Computed properties of BaPb3Mg2F12 (Amm2)

This crystal was built from Ba2MgF6 (I4/mmm; itself a constructed crystal) by replacing 75% of the Ba by Pb in an ordered pattern.

We optimised the atoms and lattice with plane-wave HSE06 in VASP, keeping the symmetry. For comparison we relaxed it with r2SCAN (VASP) and the machine-learned potential SevenNet-0.

Computing times, on virtual CPUs of a shared Intel Xeon server
Method | k-points | One run
HSE06 (VASP) | 2×2×2 | 7.4 min on 16 CPUs
r2SCAN (VASP) | 4×4×4 | 4.6 min on 8 CPUs
SevenNet-0 | n/a | under 1 s on 1 CPU
One run is the wall time to compute the 18-atom cell from scratch, at fixed geometry with those k-points, plus any analysis of its bands, orbitals and charges, which differs between methods. Semilocal runs correct the energies, forces and stresses of HSE06 (VASP) for a coarse k-mesh, and a single run's time leaves them out.

A machine-learned potential finds that this structure, once disturbed, distorts and gains at least 11 meV per atom. Spin-orbit coupling is left out of the properties listed below, though the crystal holds Pb. The HSE06 k-mesh is coarse, which can put its gap about 0.1 eV off.

The crystal is orthorhombic (Amm2). Its primitive cell in fractional coordinates:
a, b, c = 5.574, 5.572, 8.666 Å; α, β, γ = 108.75°, 90°, 90°
F 0.7545 0.26 0.0112
F 0.2455 0.7512 0.0112
F 0.2455 0.26 0.0112
F 0.7545 0.7512 0.0112
F 0.745 0.496 0.5016
F 0.255 0.0056 0.5016
F 0.745 0.0056 0.5016
F 0.255 0.496 0.5016
F 0 0.1214 0.2428
F 0.5 0.6215 0.243
F 0.5 0.381 0.762
F 0 0.8803 0.7605
Mg 0 0.9994 0.9987
Mg 0.5 0.4996 0.9992
Pb 0 0.3389 0.6777
Pb 0.5 0.8383 0.6765
Pb 0.5 0.1592 0.3185
Ba 0 0.6349 0.2697

Property | Method and value
Band gap (eV) | HSE06 gives 6.46, r2SCAN gives 5.63
Formation energy (eV/atom) | HSE06 gives −3.111, r2SCAN gives −3.297, SevenNet-0 gives −2.976
Volume per atom (Å³) | HSE06 gives 14.16, r2SCAN gives 13.80, SevenNet-0 gives 14.68
Harmonic-mean hole mass (m_e) | r2SCAN gives 1.84

In HSE06 the conduction edge is mainly Pb p.

At 0 K, SevenNet-0 finds it unstable, with imaginary vibration at the zone centre (down to 87i cm⁻¹).